Relaxed surfaces of Ni2GdSn (Fm-3m)

Miller indices refer to the conventional cell with roughly a = 6.5 Å. A slab's termination, or an adsorbate's site, needn't be the most stable one. Unless it was free, the lattice is the bulk crystal's, which may come from another functional.

A (110) slab (8 Gd, 16 Ni and 8 Sn atoms), relaxed in RPBE with the first 16 atoms held:
32
Lattice="8.0168 0 0 -2.747 7.6499 0 0 0 22.4192" pbc="T T F"
Gd 0 0 10.036
Ni 2.724 0.978 10.036
Sn 5.326 1.912 10.036
Ni -0.089 2.847 10.036
Gd 2.635 3.825 10.036
Ni 5.359 4.803 10.036
Sn -0.056 5.737 10.036
Ni 2.546 6.672 10.036
Gd 4.008 0 12.383
Ni 6.732 0.978 12.383
Sn 1.317 1.912 12.383
Ni 3.92 2.847 12.383
Gd -1.374 3.825 12.383
Ni 1.35 4.803 12.383
Sn 3.952 5.737 12.383
Ni -1.462 6.672 12.383
Gd 4.008 0 7.59
Gd -1.374 3.825 7.59
Sn 1.317 1.912 7.724
Sn 3.952 5.737 7.724
Ni 6.796 0.875 7.878
Ni 3.856 2.95 7.878
Ni 1.414 4.7 7.878
Ni -1.526 6.775 7.878
Ni 2.787 0.875 14.542
Ni -0.153 2.95 14.542
Ni 5.422 4.7 14.542
Ni 2.482 6.775 14.542
Sn 5.326 1.912 14.695
Sn -0.056 5.737 14.695
Gd 0 0 14.829
Gd 2.635 3.825 14.829

A (110) slab with CO2H added as an adsorbate (1 C, 8 Gd, 1 H, 16 Ni, 2 O and 8 Sn atoms, net moment 0.1 μB), relaxed in RPBE with the first 16 atoms held:
36
Lattice="8.0168 0 0 -2.747 7.6499 0 0 0 22.4192" pbc="T T F"
Gd 4.008 0 6.34
Gd -1.374 3.825 6.34
Sn 1.317 1.912 6.474
Sn 3.952 5.737 6.474
Ni 6.796 0.875 6.628
Ni 3.856 2.95 6.628
Ni 1.414 4.7 6.628
Ni -1.526 6.775 6.628
Gd 0 0 8.786
Ni 2.724 0.978 8.786
Sn 5.326 1.912 8.786
Ni -0.089 2.847 8.786
Gd 2.635 3.825 8.786
Ni 5.359 4.803 8.786
Sn -0.056 5.737 8.786
Ni 2.546 6.672 8.786
Gd 3.961 0.033 11.098
Gd 6.603 3.852 11.052
Sn 1.297 1.924 11.237
Sn 3.916 5.77 11.304
Ni 6.893 0.813 11.587
Ni 1.491 4.616 11.561
Ni 3.684 3.065 11.657
Ni -1.674 6.916 11.679
Ni -0.246 3.047 13.226
Ni 5.486 4.66 13.308
Ni 2.367 6.884 13.314
Sn 5.307 1.93 13.453
Sn -0.057 5.758 13.46
Ni 2.679 1.019 13.611
Gd 2.647 3.923 13.976
Gd 5.215 7.632 14.024
C 1.963 1.363 15.341
O 1.083 0.722 15.994
O 2.463 2.493 16.089
H 1.962 2.519 16.933

A (110) slab with CO2H added as an adsorbate (1 C, 8 Gd, 1 H, 16 Ni, 2 O and 8 Sn atoms, net moment 0.1 μB), relaxed in RPBE with the first 16 atoms held:
36
Lattice="8.0168 0 0 -2.747 7.6499 0 0 0 22.4192" pbc="T T F"
Gd 4.008 0 6.34
Gd -1.374 3.825 6.34
Sn 1.317 1.912 6.474
Sn 3.952 5.737 6.474
Ni 6.796 0.875 6.628
Ni 3.856 2.95 6.628
Ni 1.414 4.7 6.628
Ni -1.526 6.775 6.628
Gd 0 0 8.786
Ni 2.724 0.978 8.786
Sn 5.326 1.912 8.786
Ni -0.089 2.847 8.786
Gd 2.635 3.825 8.786
Ni 5.359 4.803 8.786
Sn -0.056 5.737 8.786
Ni 2.546 6.672 8.786
Gd 6.502 3.919 11.044
Sn 1.23 1.957 11.079
Sn 3.808 5.848 11.128
Gd 3.901 0.094 11.311
Ni 6.753 0.965 11.297
Ni 1.325 4.691 11.365
Ni -1.879 7.013 11.721
Ni 3.481 3.257 11.783
Ni -0.151 3.062 13.15
Ni 5.248 4.871 13.212
Ni 2.292 1.61 13.537
Sn 5.215 2.216 13.479
Sn -0.315 5.771 13.463
Gd 7.627 0.152 13.948
Gd 2.481 4.387 14.009
Ni 1.541 7.503 13.993
C 1.559 1.744 15.255
O 0.746 0.997 15.877
O 2.015 2.855 16.043
H 1.535 2.84 16.9

A (110) slab (8 Gd, 16 Ni and 8 Sn atoms), relaxed in RPBE with the first 16 atoms held:
32
Lattice="8.0168 0 0 -2.747 7.6499 0 0 0 22.4192" pbc="T T F"
Gd 4.008 0 6.34
Gd -1.374 3.825 6.34
Sn 1.317 1.912 6.474
Sn 3.952 5.737 6.474
Ni 6.796 0.875 6.628
Ni 3.856 2.95 6.628
Ni 1.414 4.7 6.628
Ni -1.526 6.775 6.628
Gd 0 0 8.786
Ni 2.724 0.978 8.786
Sn 5.326 1.912 8.786
Ni -0.089 2.847 8.786
Gd 2.635 3.825 8.786
Ni 5.359 4.803 8.786
Sn -0.056 5.737 8.786
Ni 2.546 6.672 8.786
Gd 3.988 0.015 11.072
Gd 6.622 3.84 11.072
Sn 1.297 1.928 11.25
Sn 3.932 5.753 11.249
Ni 6.894 0.793 11.617
Ni 3.704 3.073 11.649
Ni 1.511 4.619 11.613
Ni -1.678 6.898 11.652
Ni 2.814 0.839 13.309
Ni -0.229 3.021 13.314
Ni 5.447 4.666 13.31
Ni 2.406 6.846 13.313
Sn 5.303 1.93 13.512
Sn -0.078 5.754 13.512
Gd 7.984 0.022 13.928
Gd 2.602 3.846 13.926

A (110) slab with CO2H added as an adsorbate (1 C, 8 Gd, 1 H, 16 Ni, 2 O and 8 Sn atoms), relaxed in RPBE with the first 16 atoms held:
36
Lattice="8.0168 0 0 -2.747 7.6499 0 0 0 22.4192" pbc="T T F"
Gd 4.008 0 6.34
Gd -1.374 3.825 6.34
Sn 1.317 1.912 6.474
Sn 3.952 5.737 6.474
Ni 6.796 0.875 6.628
Ni 3.856 2.95 6.628
Ni 1.414 4.7 6.628
Ni -1.526 6.775 6.628
Gd 0 0 8.786
Ni 2.724 0.978 8.786
Sn 5.326 1.912 8.786
Ni -0.089 2.847 8.786
Gd 2.635 3.825 8.786
Ni 5.359 4.803 8.786
Sn -0.056 5.737 8.786
Ni 2.546 6.672 8.786
Gd 6.624 3.839 11.065
Gd 1.277 7.644 11.065
Sn 1.316 1.917 11.265
Sn 3.951 5.742 11.32
Ni 6.949 0.774 11.719
Ni 3.699 3.062 11.72
Ni 1.547 4.575 11.709
Ni -1.663 6.911 11.713
Ni 2.883 0.796 13.251
Ni -0.248 3.045 13.251
Ni 5.483 4.647 13.335
Ni 2.423 6.845 13.336
Sn 5.326 1.92 13.51
Sn -0.056 5.745 13.508
Gd 0.029 0.047 14.125
Gd 2.608 3.8 14.124
O 0.674 0.995 16.174
O 1.963 2.864 16.177
C 1.316 1.93 16.744
H 1.311 1.932 17.854
